Relaxed surfaces of Ni2Mo3O8 (P63mc)

Miller indices refer to the conventional cell with roughly a = 5.7 Å, c = 9.7 Å. A slab's termination, or an adsorbate's site, needn't be the most stable one. Unless it was free, the lattice is the bulk crystal's, which may come from another functional.

A (11-20) slab with H2O added as an adsorbate (2 H, 18 Mo, 12 Ni and 49 O atoms, net moment 18 μB), relaxed in r2SCAN+U with the first 20 atoms held:
81
Lattice="9.9375 0 0 0 9.9507 0 0 0 23.2388" pbc="T T F"
O 3.268 5.898 5.806
O 8.313 3.973 5.853
O 5.257 2.966 6.219
O 0.265 6.981 6.205
Mo 4.149 4.62 6.758
Mo 9.106 5.348 6.794
Mo 6.935 3.234 7.126
Mo 1.946 6.743 7.178
O 5.945 5.123 7.261
O 7.987 1.617 7.444
O 0.942 4.872 7.382
O 8.001 6.763 7.55
O 2.992 8.337 7.475
Ni 4.855 8.482 7.53
O 5.616 0.203 7.558
Ni 9.832 1.483 7.551
Ni 4.311 1.657 7.625
O 3.115 3.196 7.617
Ni 9.258 8.276 7.612
O 0.637 9.746 7.572
O 8.135 4.267 8.541
O 3.163 5.674 8.492
O 5.768 2.503 8.761
O 0.734 7.455 8.806
O 3.008 0.794 8.912
Mo 1.892 4.037 8.862
Mo 6.814 5.896 8.858
O 7.973 9.15 8.886
Mo 6.854 0.767 9.014
O 5.57 7.547 9.021
Mo 1.849 9.195 9.049
O 0.608 2.427 9.062
Ni 9.116 3.31 10.213
Ni 4.135 6.661 10.209
O 5.422 0.17 10.337
Ni 4.926 3.291 10.319
O 5.533 5.139 10.264
Mo 1.823 1.335 10.388
O 7.877 1.826 10.36
O 0.711 4.813 10.404
Ni 9.883 6.62 10.371
O 7.88 6.769 10.361
O 2.86 8.125 10.375
Mo 6.778 8.618 10.367
O 0.427 9.835 10.355
O 2.929 3.209 10.453
O 5.455 7.572 11.585
Mo 6.805 0.782 11.679
O 0.562 2.394 11.7
Mo 1.786 9.179 11.715
O 2.972 0.761 11.863
Mo 6.702 5.935 11.931
O 7.925 9.171 11.86
O 5.683 2.54 11.971
Mo 1.749 3.98 11.995
O 0.663 7.446 11.97
O 2.975 5.548 12.331
O 7.973 4.323 12.436
O 5.544 0.205 13.13
Ni 4.231 1.644 13.096
Ni 4.771 8.466 13.11
O 0.56 9.77 13.131
Ni 9.175 8.294 13.16
Ni 9.822 1.575 13.339
O 7.873 1.728 13.272
O 2.913 8.282 13.295
O 2.893 3.054 13.354
O 7.821 6.865 13.399
O 0.734 4.855 13.513
O 5.743 5.037 13.482
Mo 1.822 6.712 13.627
Mo 6.776 3.216 13.658
Mo 3.95 4.576 14.035
Mo 8.912 5.426 14.039
O 5.217 2.946 14.616
O 0.169 7.044 14.577
O 8.036 3.978 14.978
O 3.161 5.87 15.014
O 9.746 1.959 15.358
H 9.131 2.729 15.459
H 0.628 2.177 15.811

A (11-20) slab (18 Mo, 12 Ni and 48 O atoms, net moment 18 μB), relaxed in r2SCAN+U with the first 20 atoms held:
78
Lattice="9.9375 0 0 0 9.9507 0 0 0 23.2388" pbc="T T F"
O 3.268 5.898 5.806
O 8.313 3.973 5.853
O 5.257 2.966 6.219
O 0.265 6.981 6.205
Mo 4.149 4.62 6.758
Mo 9.106 5.348 6.794
Mo 6.935 3.234 7.126
Mo 1.946 6.743 7.178
O 5.945 5.123 7.261
O 7.987 1.617 7.444
O 0.942 4.872 7.382
O 8.001 6.763 7.55
O 2.992 8.337 7.475
Ni 4.855 8.482 7.53
O 5.616 0.203 7.558
Ni 9.832 1.483 7.551
Ni 4.311 1.657 7.625
O 3.115 3.196 7.617
Ni 9.258 8.276 7.612
O 0.637 9.746 7.572
O 8.134 4.268 8.541
O 3.162 5.665 8.491
O 5.762 2.503 8.766
O 0.734 7.463 8.81
O 3.002 0.803 8.908
Mo 1.889 4.029 8.855
Mo 6.817 5.894 8.859
O 7.975 9.157 8.879
Mo 6.852 0.77 9.015
O 0.601 2.427 9.049
O 5.568 7.545 9.027
Mo 1.847 9.201 9.055
Ni 9.129 3.3 10.25
O 5.421 0.164 10.337
Ni 4.935 3.29 10.331
O 5.545 5.134 10.272
Ni 4.151 6.651 10.256
O 7.909 6.787 10.339
Mo 1.815 1.345 10.381
O 7.879 1.819 10.363
O 0.753 4.805 10.412
Ni 9.904 6.589 10.364
O 2.892 8.139 10.365
Mo 6.787 8.617 10.359
O 0.428 9.838 10.35
O 2.922 3.218 10.473
O 0.527 2.407 11.649
O 5.486 7.563 11.594
Mo 6.802 0.776 11.679
Mo 1.814 9.175 11.683
O 2.967 0.778 11.858
Mo 6.749 5.93 11.908
O 0.684 7.459 11.942
O 7.934 9.17 11.854
O 5.698 2.532 11.973
Mo 1.79 4.002 12.011
O 7.999 4.296 12.395
O 3.073 5.627 12.362
O 5.551 0.196 13.137
Ni 9.74 1.468 13.135
Ni 4.248 1.631 13.103
Ni 9.192 8.272 13.141
Ni 4.801 8.449 13.121
O 0.575 9.757 13.134
O 7.881 1.699 13.294
O 2.993 3.112 13.281
O 2.937 8.324 13.289
O 0.769 4.872 13.407
O 7.844 6.86 13.383
O 5.808 5.058 13.478
Mo 1.861 6.746 13.601
Mo 6.804 3.228 13.671
Mo 4.01 4.641 14.018
Mo 8.935 5.413 14.018
O 5.267 2.962 14.621
O 0.19 7.023 14.553
O 8.039 4.03 14.951
O 3.156 5.876 15.012
